Relaxed structures: Pnma GeSe(001) on Fm-3m CaF2(110)

1 cell of GeSe(001) on 2 of CaF2(110), with [010] along [1-10]; the film is strained by +1.4% and −0.5% in the plane and −0.7% along its normal. The learned potential PET-MAD placed the film on the substrate, for up to three pairs of terminations. DFT then relaxed up to 6 Å on each side of the interface, with the rest of the substrate held and the rest of the film rigid, and the same atoms of each slab alone.

The interface (20 Ca, 40 F, 20 Ge and 20 Se atoms), relaxed in r2SCAN+rVV10:
100
Lattice="3.8374 0 0 0 10.8537 0 0 0 56" pbc="T T F"
F 0.003 1.426 6.96
F 0.003 4 6.967
F 0.003 6.853 6.96
F 0.003 9.427 6.967
Ca 1.921 2.713 7.147
Ca 1.921 8.14 7.147
Ca 0.001 0 8.819
Ca 0.001 5.427 8.819
F 1.921 1.349 8.922
F 1.921 4.078 8.923
F 1.921 6.775 8.922
F 1.921 9.505 8.923
F 0.001 1.355 10.805
Ca 1.919 2.713 10.841
F 0.001 4.071 10.806
F 0.001 6.782 10.805
Ca 1.919 8.14 10.841
F 0.001 9.498 10.806
Ca 0 0 12.735
F 1.919 1.357 12.735
F 1.919 4.07 12.735
Ca 0 5.427 12.735
F 1.919 6.784 12.735
F 1.919 9.497 12.735
F 0 1.357 14.654
Ca 1.919 2.713 14.654
F 0 4.07 14.654
F 0 6.784 14.654
Ca 1.919 8.14 14.654
F 0 9.497 14.654
Ca 0 0 16.573
F 1.919 1.357 16.573
F 1.919 4.07 16.573
Ca 0 5.427 16.573
F 1.919 6.784 16.573
F 1.919 9.497 16.573
F 0 1.357 18.491
Ca 1.919 2.713 18.491
F 0 4.07 18.491
F 0 6.784 18.491
Ca 1.919 8.14 18.491
F 0 9.497 18.491
F 1.919 1.345 20.4
F 1.919 4.07 20.4
Ca 0 5.429 20.372
F 1.919 6.788 20.413
F 1.919 9.487 20.431
Ca 0 10.846 20.389
F 0 1.356 22.284
F 0 4.041 22.261
F 0 6.783 22.293
F 0 9.497 22.349
Ca 1.919 2.69 22.359
Ca 1.919 8.139 22.397
Ca 0 5.36 24.047
Ca 0 0.045 24.135
F 1.919 1.273 24.188
F 1.919 4.092 24.213
F 1.919 6.664 24.189
F 1.919 9.508 24.345
Ge 0.005 8.057 26.106
Se 0.004 10.347 27.284
Se 1.923 7.161 27.58
Ge 1.923 4.596 27.885
Ge 1.923 9.994 28.981
Se 1.923 1.623 29.542
Se 0.004 4.817 29.573
Ge 0.005 7.367 30.128
Ge 0.005 1.879 31.252
Se 1.923 7.066 31.814
Se 0.005 10.254 31.891
Ge 1.925 4.582 32.366
Ge 1.924 10.007 33.594
Se 0.003 4.83 34.066
Se 1.921 1.639 34.172
Ge 0 7.31 34.631
Ge 0.002 1.885 35.866
Se 1.922 7.063 36.328
Se 0.005 10.254 36.431
Ge 1.925 4.582 36.906
Ge 1.924 10.007 38.133
Se 0.003 4.83 38.605
Se 1.921 1.639 38.712
Ge 0 7.31 39.171
Ge 0.002 1.885 40.406
Se 1.922 7.063 40.868
Se 0.005 10.254 40.97
Ge 1.925 4.582 41.445
Ge 1.924 10.007 42.672
Se 0.003 4.83 43.144
Se 1.921 1.639 43.251
Ge 3.835 7.302 43.787
Ge 0.003 1.959 44.922
Se 1.918 7.044 45.467
Se 0.008 10.297 45.555
Ge 1.918 4.57 46.098
Ge 1.925 10.01 47.212
Se 1.924 1.714 47.688
Se 3.836 4.947 47.767
Ge 0.004 2.731 49.038

The strained slab of Pnma GeSe(001) alone (20 Ge and 20 Se atoms), relaxed in r2SCAN+rVV10:
40
Lattice="3.8374 0 0 0 10.8537 0 0 0 38.4" pbc="T T F"
Ge 0.008 8.091 7.718
Se 0.007 10.315 8.967
Se 1.927 7.111 9.101
Ge 1.927 4.537 9.516
Ge 1.926 9.94 10.66
Se 1.926 1.574 11.223
Se 0.008 4.801 11.193
Ge 0.008 7.346 11.799
Ge 0.008 1.832 12.928
Se 1.927 7.023 13.479
Se 0.009 10.207 13.57
Ge 1.929 4.534 14.045
Ge 1.928 9.959 15.272
Se 0.008 4.782 15.744
Se 1.925 1.591 15.851
Ge 0.004 7.262 16.31
Ge 0.006 1.838 17.545
Se 1.926 7.016 18.007
Se 0.009 10.207 18.109
Ge 1.929 4.534 18.584
Ge 1.928 9.959 19.811
Se 0.008 4.782 20.283
Se 1.925 1.591 20.39
Ge 0.004 7.262 20.849
Ge 0.006 1.838 22.084
Se 1.926 7.016 22.546
Se 0.009 10.207 22.649
Ge 1.929 4.534 23.123
Ge 1.928 9.959 24.351
Se 0.008 4.782 24.823
Se 1.925 1.591 24.93
Ge 0.002 7.255 25.465
Ge 0.007 1.912 26.601
Se 1.922 6.996 27.146
Se 0.012 10.249 27.234
Ge 1.922 4.523 27.777
Ge 1.929 9.963 28.89
Se 1.928 1.666 29.367
Se 0.003 4.899 29.445
Ge 0.009 2.684 30.716
